Relaxed structures: R-3m RbLuO2(0001) on R-3m KLuS2(10-14)

14 cells of RbLuO2(0001) on 4 of KLuS2(10-14), with [5-1-40] along [20-2-1]; the film is strained by +1.8% and −4.0% in the plane and +0.5% along its normal. The learned potential PET-MAD placed the film on the substrate, for up to three pairs of terminations. DFT then relaxed up to 6 Å on each side of the interface, with the rest of the substrate held and the rest of the film rigid, and the same atoms of each slab alone.

The interface (28 K, 70 Lu, 84 O, 42 Rb and 56 S atoms), relaxed in r2SCAN+rVV10:
280
Lattice="0 8.5538 0 -15.7127 0 0 0 0 53.76" pbc="T T F"
S -13.745 0.157 6.852
S -9.817 0.157 6.852
S -5.889 0.157 6.852
S -1.961 0.157 6.852
K -15.706 6.213 6.853
K -11.777 6.213 6.853
K -7.849 6.213 6.853
K -3.921 6.213 6.853
S -13.745 3.73 7.23
S -9.817 3.73 7.23
S -5.889 3.73 7.23
S -1.961 3.73 7.23
Lu -11.784 1.848 7.274
Lu -7.856 1.848 7.274
Lu -3.927 1.848 7.274
Lu 0.001 1.848 7.274
S -15.711 1.951 9.85
S -11.783 1.951 9.85
S -7.854 1.951 9.85
S -3.926 1.951 9.85
Lu -13.748 3.833 9.915
Lu -9.82 3.833 9.915
Lu -5.892 3.833 9.915
Lu -1.964 3.833 9.915
K -13.746 8.043 9.909
K -9.818 8.043 9.909
K -5.89 8.043 9.909
K -1.961 8.043 9.909
S -11.784 5.646 10.098
S -7.855 5.646 10.098
S -3.927 5.646 10.098
S 0.001 5.646 10.098
S -13.749 3.783 12.626
S -9.82 3.783 12.626
S -5.892 3.783 12.626
S -1.964 3.783 12.626
K -11.784 1.338 12.818
K -7.856 1.338 12.818
K -3.928 1.338 12.818
K 0 1.338 12.818
Lu -11.784 5.615 12.818
Lu -7.856 5.615 12.818
Lu -3.928 5.615 12.818
Lu 0 5.615 12.818
S -13.749 7.447 13.01
S -9.82 7.447 13.01
S -5.892 7.447 13.01
S -1.964 7.447 13.01
S -11.784 5.587 15.51
S -7.856 5.587 15.51
S -3.928 5.587 15.51
S 0 5.587 15.51
K -13.749 3.142 15.702
K -9.82 3.142 15.702
K -5.892 3.142 15.702
K -1.964 3.142 15.702
Lu -13.749 7.419 15.702
Lu -9.82 7.419 15.702
Lu -5.892 7.419 15.702
Lu -1.964 7.419 15.702
S -11.784 0.697 15.894
S -7.856 0.697 15.894
S -3.928 0.697 15.894
S 0 0.697 15.894
S -13.749 7.391 18.395
S -9.82 7.391 18.395
S -5.892 7.391 18.395
S -1.964 7.391 18.395
Lu -11.784 0.669 18.587
Lu -7.856 0.669 18.587
Lu -3.928 0.669 18.587
Lu 0 0.669 18.587
K -11.784 4.946 18.587
K -7.856 4.946 18.587
K -3.928 4.946 18.587
K 0 4.946 18.587
S -13.749 2.501 18.779
S -9.82 2.501 18.779
S -5.892 2.501 18.779
S -1.964 2.501 18.779
S -15.709 0.658 21.318
S -11.787 0.653 21.316
S -7.853 0.658 21.317
S -3.931 0.653 21.313
Lu -9.823 2.446 21.47
Lu -1.966 2.446 21.469
Lu -13.745 2.454 21.471
Lu -5.889 2.453 21.468
K -13.755 6.797 21.492
K -9.813 6.804 21.491
K -5.898 6.794 21.48
K -1.958 6.803 21.487
S -11.781 4.328 21.573
S -7.861 4.316 21.572
S -3.923 4.324 21.568
S -0.002 4.317 21.574
Lu -11.773 4.421 24.126
Lu -7.865 4.392 24.124
Lu -3.915 4.418 24.12
Lu -0.011 4.394 24.127
S -9.835 2.545 24.192
S -1.977 2.544 24.193
S -13.732 2.566 24.198
S -5.878 2.562 24.189
K -11.815 0.045 24.55
K -3.961 0.045 24.531
K -15.683 0.109 24.555
K -7.822 0.107 24.555
S -13.764 6.088 24.602
S -9.803 6.112 24.592
S -5.899 6.088 24.568
S -1.952 6.112 24.58
Rb -11.494 2.032 27.946
Rb -4.831 3.211 27.933
Rb -13.783 4.444 27.935
Rb -7.041 5.676 27.937
Rb -0.395 6.773 27.926
Rb -9.43 7.948 27.95
Rb -2.54 0.779 27.96
O -4.47 1.296 29.747
O -11.217 0.071 29.758
O -7.945 0.609 29.824
O -13.447 2.52 29.762
O -6.72 3.742 29.76
O -15.702 4.956 29.768
O -8.976 6.179 29.785
O -2.237 7.408 29.768
O -14.675 7.949 29.838
O -1.199 1.847 29.852
O -10.178 3.075 29.864
O -3.444 4.291 29.855
O -12.416 5.512 29.863
O -5.688 6.735 29.861
Lu -13.137 0.619 30.829
Lu -6.404 1.837 30.826
Lu -15.374 3.063 30.842
Lu -8.641 4.286 30.847
Lu -4.153 7.953 30.843
Lu -1.914 5.508 30.852
Lu -10.894 6.728 30.87
Lu -0.764 0.024 30.965
Lu -9.743 1.246 30.962
Lu -3.014 2.474 30.973
Lu -11.993 3.692 30.98
Lu -5.258 4.914 30.972
Lu -14.238 6.14 30.966
Lu -7.504 7.361 30.968
O -5.986 0.031 32.008
O -14.96 1.246 32.009
O -8.222 2.461 32.004
O -1.494 3.691 32.016
O -10.473 4.913 32.029
O -3.739 6.136 32.018
O -12.722 7.36 32.016
O -2.661 0.601 32.057
O -11.638 1.816 32.054
O -4.908 3.038 32.051
O -13.886 4.266 32.059
O -7.149 5.488 32.06
O -0.415 6.71 32.058
O -9.394 7.937 32.062
Rb -7.859 0.58 34.142
Rb -4.492 1.191 34.142
Rb -1.125 1.802 34.142
Rb -13.471 2.413 34.142
Rb -10.104 3.024 34.142
Rb -6.737 3.635 34.142
Rb -3.37 4.246 34.142
Rb -0.003 4.857 34.142
Rb -12.349 5.468 34.142
Rb -8.982 6.079 34.142
Rb -5.615 6.69 34.142
Rb -2.248 7.301 34.142
Rb -14.593 7.912 34.142
Rb -11.226 8.523 34.142
O -13.105 0.595 36.258
O -9.738 1.206 36.258
O -6.371 1.817 36.258
O -3.004 2.428 36.258
O -15.35 3.039 36.258
O -11.983 3.65 36.258
O -8.616 4.261 36.258
O -5.249 4.872 36.258
O -1.882 5.483 36.258
O -14.228 6.094 36.258
O -10.861 6.705 36.258
O -7.494 7.316 36.258
O -4.127 7.927 36.258
O -0.76 8.538 36.258
Lu -2.622 0.58 37.382
Lu -14.968 1.191 37.382
Lu -11.601 1.802 37.382
Lu -8.234 2.413 37.382
Lu -4.867 3.024 37.382
Lu -1.5 3.635 37.382
Lu -13.845 4.246 37.382
Lu -10.478 4.857 37.382
Lu -7.111 5.468 37.382
Lu -3.744 6.079 37.382
Lu -0.377 6.69 37.382
Lu -12.723 7.301 37.382
Lu -9.356 7.912 37.382
Lu -5.989 8.523 37.382
O -7.853 0.564 38.507
O -4.486 1.175 38.507
O -1.119 1.786 38.507
O -13.464 2.397 38.507
O -10.097 3.008 38.507
O -6.73 3.619 38.507
O -3.363 4.23 38.507
O -15.709 4.841 38.507
O -12.342 5.452 38.507
O -8.975 6.063 38.507
O -5.608 6.674 38.507
O -2.241 7.285 38.507
O -14.587 7.896 38.507
O -11.22 8.507 38.507
Rb -13.097 0.58 40.621
Rb -9.73 1.191 40.621
Rb -6.363 1.802 40.621
Rb -2.996 2.413 40.621
Rb -15.342 3.024 40.621
Rb -11.975 3.635 40.621
Rb -8.607 4.246 40.621
Rb -5.24 4.857 40.621
Rb -1.874 5.468 40.621
Rb -14.219 6.079 40.621
Rb -10.852 6.69 40.621
Rb -7.485 7.301 40.621
Rb -4.118 7.912 40.621
Rb -0.751 8.523 40.621
O -2.588 0.562 42.674
O -14.97 1.143 42.708
O -11.567 1.784 42.674
O -8.236 2.365 42.708
O -4.833 3.006 42.674
O -1.502 3.587 42.708
O -13.812 4.228 42.674
O -10.481 4.809 42.708
O -7.078 5.45 42.674
O -3.747 6.031 42.708
O -0.344 6.672 42.674
O -12.725 7.253 42.708
O -9.322 7.894 42.674
O -5.991 8.475 42.708
Lu -4.48 1.139 43.809
Lu -13.458 2.361 43.809
Lu -6.724 3.583 43.809
Lu -15.703 4.804 43.809
Lu -8.969 6.027 43.809
Lu -2.235 7.249 43.809
Lu -11.214 8.47 43.809
Lu -7.828 0.546 43.916
Lu -1.093 1.768 43.916
Lu -10.072 2.99 43.916
Lu -3.338 4.212 43.916
Lu -12.317 5.434 43.916
Lu -5.583 6.656 43.916
Lu -14.562 7.878 43.916
O -13.025 0.537 44.929
O -6.291 1.759 44.929
O -15.27 2.981 44.929
O -8.536 4.203 44.929
O -1.802 5.425 44.929
O -10.781 6.647 44.929
O -4.046 7.869 44.929
O -9.741 1.091 45.006
O -3.007 2.312 45.006
O -11.985 3.534 45.006
O -5.251 4.757 45.006
O -14.23 5.979 45.006
O -7.496 7.2 45.006
O -0.762 8.422 45.006
Rb -2.648 0.419 46.892
Rb -11.627 1.641 46.892
Rb -4.893 2.863 46.892
Rb -13.872 4.085 46.892
Rb -7.138 5.307 46.892
Rb -0.404 6.529 46.892
Rb -9.382 7.751 46.892

The strained slab of R-3m RbLuO2(0001) alone (42 Lu, 84 O and 42 Rb atoms), relaxed in r2SCAN+rVV10:
168
Lattice="0 8.5538 0 -15.7127 0 0 0 0 33.6" pbc="T T F"
Rb -2.578 0.749 7.378
Rb -11.556 1.97 7.378
Rb -4.823 3.192 7.378
Rb -13.801 4.415 7.378
Rb -7.067 5.636 7.378
Rb -0.333 6.858 7.378
Rb -9.312 8.08 7.378
O -11.206 0.075 9.172
O -4.472 1.297 9.172
O -13.451 2.518 9.172
O -6.717 3.741 9.172
O -15.695 4.963 9.172
O -8.961 6.184 9.172
O -2.227 7.406 9.172
O -7.931 0.624 9.263
O -1.197 1.846 9.263
O -10.176 3.068 9.263
O -3.442 4.29 9.263
O -12.42 5.512 9.263
O -5.686 6.734 9.263
O -14.665 7.956 9.263
Lu -13.132 0.622 10.261
Lu -6.398 1.843 10.261
Lu -15.377 3.066 10.261
Lu -8.643 4.287 10.261
Lu -1.909 5.51 10.261
Lu -10.887 6.731 10.261
Lu -4.153 7.953 10.261
Lu -0.763 0.03 10.389
Lu -9.742 1.253 10.389
Lu -3.008 2.474 10.389
Lu -11.987 3.696 10.389
Lu -5.253 4.918 10.389
Lu -14.231 6.14 10.389
Lu -7.497 7.362 10.389
O -5.978 0.027 11.428
O -14.957 1.249 11.428
O -8.223 2.471 11.428
O -1.489 3.693 11.428
O -10.467 4.915 11.428
O -3.733 6.137 11.428
O -12.712 7.359 11.428
O -2.658 0.6 11.471
O -11.636 1.822 11.471
O -4.902 3.044 11.471
O -13.881 4.266 11.471
O -7.147 5.488 11.471
O -0.413 6.71 11.471
O -9.392 7.931 11.471
Rb -7.856 0.585 13.562
Rb -4.489 1.196 13.562
Rb -1.122 1.806 13.562
Rb -13.467 2.417 13.562
Rb -10.1 3.028 13.562
Rb -6.733 3.639 13.562
Rb -3.366 4.25 13.562
Rb 0.001 4.861 13.562
Rb -12.345 5.472 13.562
Rb -8.978 6.083 13.562
Rb -5.611 6.694 13.562
Rb -2.244 7.305 13.562
Rb -14.59 7.916 13.562
Rb -11.223 8.527 13.562
O -13.102 0.599 15.677
O -9.735 1.21 15.677
O -6.368 1.821 15.677
O -3.001 2.432 15.677
O -15.346 3.043 15.677
O -11.979 3.654 15.677
O -8.612 4.265 15.677
O -5.245 4.876 15.677
O -1.878 5.487 15.677
O -14.224 6.098 15.677
O -10.857 6.709 15.677
O -7.49 7.32 15.677
O -4.123 7.931 15.677
O -0.756 8.542 15.677
Lu -2.618 0.584 16.802
Lu -14.964 1.195 16.802
Lu -11.597 1.806 16.802
Lu -8.23 2.417 16.802
Lu -4.863 3.028 16.802
Lu -1.496 3.639 16.802
Lu -13.842 4.25 16.802
Lu -10.475 4.861 16.802
Lu -7.108 5.472 16.802
Lu -3.741 6.083 16.802
Lu -0.374 6.694 16.802
Lu -12.719 7.305 16.802
Lu -9.352 7.916 16.802
Lu -5.985 8.527 16.802
O -7.849 0.569 17.927
O -4.482 1.18 17.927
O -1.115 1.79 17.927
O -13.461 2.401 17.927
O -10.094 3.013 17.927
O -6.727 3.623 17.927
O -3.36 4.234 17.927
O -15.705 4.845 17.927
O -12.338 5.456 17.927
O -8.971 6.067 17.927
O -5.604 6.678 17.927
O -2.237 7.289 17.927
O -14.583 7.9 17.927
O -11.216 8.511 17.927
Rb -13.093 0.585 20.041
Rb -9.726 1.196 20.041
Rb -6.359 1.806 20.041
Rb -2.992 2.417 20.041
Rb -15.338 3.028 20.041
Rb -11.971 3.639 20.041
Rb -8.604 4.25 20.041
Rb -5.237 4.861 20.041
Rb -1.87 5.472 20.041
Rb -14.216 6.083 20.041
Rb -10.848 6.694 20.041
Rb -7.481 7.305 20.041
Rb -4.114 7.916 20.041
Rb -0.748 8.527 20.041
O -2.585 0.567 22.093
O -14.966 1.147 22.127
O -11.563 1.789 22.093
O -8.232 2.369 22.127
O -4.829 3.011 22.093
O -1.498 3.591 22.127
O -13.808 4.233 22.093
O -10.477 4.813 22.127
O -7.074 5.455 22.093
O -3.743 6.035 22.127
O -0.34 6.676 22.093
O -12.722 7.257 22.127
O -9.319 7.899 22.093
O -5.988 8.479 22.127
Lu -4.476 1.143 23.228
Lu -13.455 2.365 23.228
Lu -6.721 3.587 23.228
Lu -15.699 4.809 23.228
Lu -8.965 6.031 23.228
Lu -2.231 7.253 23.228
Lu -11.21 8.475 23.228
Lu -7.824 0.55 23.335
Lu -1.09 1.772 23.335
Lu -10.069 2.994 23.335
Lu -3.334 4.216 23.335
Lu -12.313 5.438 23.335
Lu -5.579 6.66 23.335
Lu -14.558 7.882 23.335
O -13.021 0.541 24.349
O -6.287 1.763 24.349
O -15.266 2.985 24.349
O -8.532 4.207 24.349
O -1.798 5.429 24.349
O -10.777 6.651 24.349
O -4.043 7.873 24.349
O -9.737 1.095 24.425
O -3.003 2.317 24.425
O -11.982 3.539 24.425
O -5.248 4.761 24.425
O -14.226 5.983 24.425
O -7.492 7.205 24.425
O -0.758 8.427 24.425
Rb -2.645 0.424 26.311
Rb -11.623 1.646 26.311
Rb -4.889 2.868 26.311
Rb -13.868 4.09 26.311
Rb -7.134 5.312 26.311
Rb -0.4 6.534 26.311
Rb -9.379 7.756 26.311
